Relaxed structures: F-43m AlAs(110) on R-3m CuGaO2(01-12)

3 cells of AlAs(110) on 4 of CuGaO2(01-12), with [001] along [2-1-10]; the film is strained by +4.5% and −0.6% in the plane and −1.4% along its normal. The learned potential PET-MAD placed the film on the substrate, for up to three pairs of terminations. DFT then relaxed up to 6 Å on each side of the interface, with the rest of the substrate held and the rest of the film rigid, and the same atoms of each slab alone.

The interface (27 Al, 27 As, 36 Cu, 36 Ga and 72 O atoms), relaxed in r2SCAN+rVV10:
198
Lattice="5.92 0 0 0 11.9525 0 0 0 51.84" pbc="T T F"
O 2.959 1.851 6.628
O 5.919 1.851 6.628
O 2.959 7.828 6.628
O 5.919 7.828 6.628
Cu 0.001 0.082 7.198
Cu 2.961 0.082 7.198
Ga 1.479 2.864 7.215
Ga 4.439 2.864 7.215
Cu 0.001 6.058 7.198
Cu 2.961 6.058 7.198
Ga 1.479 8.841 7.215
Ga 4.439 8.841 7.215
O 0.001 4.229 7.583
O 2.961 4.229 7.583
O 0.001 10.205 7.583
O 2.961 10.205 7.583
O 1.481 2.615 9.132
O 4.441 2.615 9.132
O 1.481 8.591 9.132
O 4.441 8.591 9.132
Cu 1.483 0.838 9.633
Cu 4.442 0.838 9.633
Ga 0 3.848 9.567
Ga 2.96 3.848 9.567
Cu 1.483 6.814 9.633
Cu 4.442 6.814 9.633
Ga 0 9.824 9.567
Ga 2.96 9.824 9.567
O 1.481 5.037 10.106
O 4.441 5.037 10.106
O 1.481 11.013 10.106
O 4.441 11.013 10.106
O 0 3.352 11.505
O 2.96 3.352 11.505
O 0 9.328 11.505
O 2.96 9.328 11.505
Cu 0 1.578 12.035
Cu 2.96 1.578 12.035
Ga 1.48 4.566 12.035
Ga 4.44 4.566 12.035
Cu 0 7.554 12.035
Cu 2.96 7.554 12.035
Ga 1.48 10.543 12.035
Ga 4.44 10.543 12.035
O 0 5.78 12.564
O 2.96 5.78 12.564
O 0 11.757 12.564
O 2.96 11.757 12.564
O 1.48 4.085 13.962
O 4.44 4.085 13.962
O 1.48 10.061 13.962
O 4.44 10.061 13.962
Cu 1.48 2.311 14.491
Cu 4.44 2.311 14.491
Ga 0 5.299 14.491
Ga 2.96 5.299 14.491
Cu 1.48 8.287 14.491
Cu 4.44 8.287 14.491
Ga 0 11.276 14.491
Ga 2.96 11.276 14.491
O 1.48 0.537 15.02
O 4.44 0.537 15.02
O 1.48 6.513 15.02
O 4.44 6.513 15.02
O 0 4.818 16.418
O 2.96 4.818 16.418
O 0 10.794 16.418
O 2.96 10.794 16.418
Ga 1.48 0.056 16.947
Ga 4.44 0.056 16.947
Cu 0 3.044 16.947
Cu 2.96 3.044 16.947
Ga 1.48 6.032 16.947
Ga 4.44 6.032 16.947
Cu 0 9.021 16.947
Cu 2.96 9.021 16.947
O 0 1.27 17.477
O 2.96 1.27 17.477
O 0 7.246 17.477
O 2.96 7.246 17.477
O 1.48 5.551 18.874
O 4.44 5.551 18.874
O 1.48 11.527 18.874
O 4.44 11.527 18.874
Ga 0 0.789 19.404
Ga 2.96 0.789 19.404
Cu 1.48 3.777 19.404
Cu 4.44 3.777 19.404
Ga 0 6.765 19.404
Ga 2.96 6.765 19.404
Cu 1.48 9.754 19.404
Cu 4.44 9.754 19.404
O 1.48 2.003 19.933
O 4.44 2.003 19.933
O 1.48 7.979 19.933
O 4.44 7.979 19.933
O 0 0.308 21.331
O 2.96 0.308 21.331
O 0 6.284 21.331
O 2.96 6.284 21.331
Ga 1.48 1.522 21.86
Ga 4.44 1.522 21.86
Cu 0 4.51 21.86
Cu 2.96 4.51 21.86
Ga 1.48 7.498 21.86
Ga 4.44 7.498 21.86
Cu 0 10.486 21.86
Cu 2.96 10.486 21.86
O 2.963 2.731 22.413
O 5.906 2.731 22.4
O 2.971 8.716 22.367
O 5.918 8.714 22.355
O 1.492 7.031 23.746
O 4.435 1.043 23.831
O 1.46 1.069 23.815
O 4.445 7.004 23.757
Cu 1.513 11.241 24.237
Ga 5.885 2.258 24.35
Cu 4.44 5.231 24.329
Cu 1.469 5.253 24.26
Ga 2.99 8.24 24.271
Ga 0.002 8.255 24.254
Cu 4.417 11.212 24.325
Ga 2.957 2.249 24.362
O 1.49 9.482 24.738
O 1.434 3.472 24.805
O 4.474 9.441 24.834
O 4.439 3.459 24.919
O 0.049 7.766 26.109
O 2.933 7.729 26.157
O 2.898 1.776 26.322
O 5.91 1.908 26.469
Cu 0.158 5.994 26.511
Cu 2.875 5.949 26.587
Ga 1.57 9.057 26.609
Ga 1.464 3.156 26.699
Cu 3 11.886 26.698
Ga 4.462 8.862 26.809
Ga 4.348 3.081 26.931
O 2.879 4.246 27.192
O 3.035 10.082 27.164
O 0.129 4.397 27.442
Cu 5.323 0.451 27.589
O 0.198 9.738 27.655
Al 5.765 5.105 29.127
As 4.515 7.283 29.087
Al 5.841 9.35 29.382
As 4.418 3.119 29.481
As 4.432 11.315 29.452
Al 5.732 1.234 30.014
As 1.474 5.335 31.065
Al 3.056 7.272 31.07
As 1.578 9.264 31.191
Al 2.923 3.389 31.338
Al 2.966 11.276 31.358
As 1.631 1.337 31.492
As 4.493 3.356 33.244
Al 0.072 5.337 33.153
As 4.453 7.277 33.159
Al 0.068 9.228 33.184
Al 5.889 1.317 33.315
As 4.511 11.226 33.264
As 1.529 1.31 35.193
Al 3.002 3.302 35.194
As 1.529 5.294 35.193
Al 3.002 7.286 35.194
As 1.529 9.278 35.193
Al 3.002 11.27 35.194
Al 0.042 1.31 37.168
As 4.489 3.302 37.168
Al 0.042 5.294 37.168
As 4.489 7.286 37.168
Al 0.042 9.278 37.168
As 4.489 11.271 37.168
As 1.529 1.31 39.143
Al 3.002 3.302 39.143
As 1.529 5.294 39.143
Al 3.002 7.286 39.143
As 1.529 9.278 39.143
Al 3.002 11.27 39.143
Al 0.029 1.312 41.098
As 4.465 3.304 41.128
Al 0.029 5.296 41.098
As 4.465 7.288 41.128
Al 0.029 9.28 41.098
As 4.465 11.272 41.128
As 1.54 1.306 43.077
As 1.54 5.291 43.077
As 1.54 9.275 43.077
Al 3.014 3.298 43.17
Al 3.014 7.282 43.17
Al 3.014 11.266 43.17
Al 5.531 1.308 44.558
Al 5.531 5.292 44.558
Al 5.531 9.276 44.558
As 4.349 3.297 45.231
As 4.349 7.281 45.231
As 4.349 11.265 45.231

The strained slab of F-43m AlAs(110) alone (27 Al and 27 As atoms), relaxed in r2SCAN+rVV10:
54
Lattice="5.92 0 0 0 11.9525 0 0 0 30.24" pbc="T T F"
As 4.351 3.299 7.056
As 4.351 7.283 7.056
As 4.35 11.267 7.057
Al 5.532 1.31 7.73
Al 5.532 5.295 7.73
Al 5.532 9.278 7.73
Al 3.015 3.3 9.118
Al 3.014 7.284 9.118
Al 3.014 11.268 9.12
As 1.542 1.308 9.21
As 1.542 5.292 9.211
As 1.542 9.275 9.211
Al 0.031 1.314 11.19
As 4.467 3.306 11.16
Al 0.031 5.299 11.19
As 4.465 7.291 11.161
Al 0.031 9.282 11.19
As 4.466 11.273 11.161
As 1.527 1.312 13.146
Al 3 3.304 13.146
As 1.527 5.296 13.146
Al 3 7.288 13.146
As 1.527 9.28 13.146
Al 3 11.272 13.146
Al 0.04 1.312 15.121
As 4.487 3.304 15.121
Al 0.04 5.296 15.121
As 4.487 7.288 15.121
Al 0.04 9.28 15.121
As 4.487 11.273 15.121
As 1.527 1.312 17.096
Al 3 3.304 17.096
As 1.527 5.296 17.096
Al 3 7.288 17.096
As 1.527 9.28 17.096
Al 3 11.272 17.096
Al 0.028 1.314 19.051
As 4.463 3.306 19.081
Al 0.028 5.298 19.051
As 4.463 7.29 19.081
Al 0.028 9.282 19.051
As 4.463 11.274 19.081
As 1.538 1.308 21.029
As 1.538 5.293 21.029
As 1.538 9.277 21.029
Al 3.012 3.3 21.123
Al 3.012 7.284 21.123
Al 3.012 11.268 21.123
Al 5.529 1.31 22.51
Al 5.529 5.294 22.51
Al 5.529 9.278 22.51
As 4.347 3.299 23.184
As 4.347 7.283 23.184
As 4.347 11.267 23.184
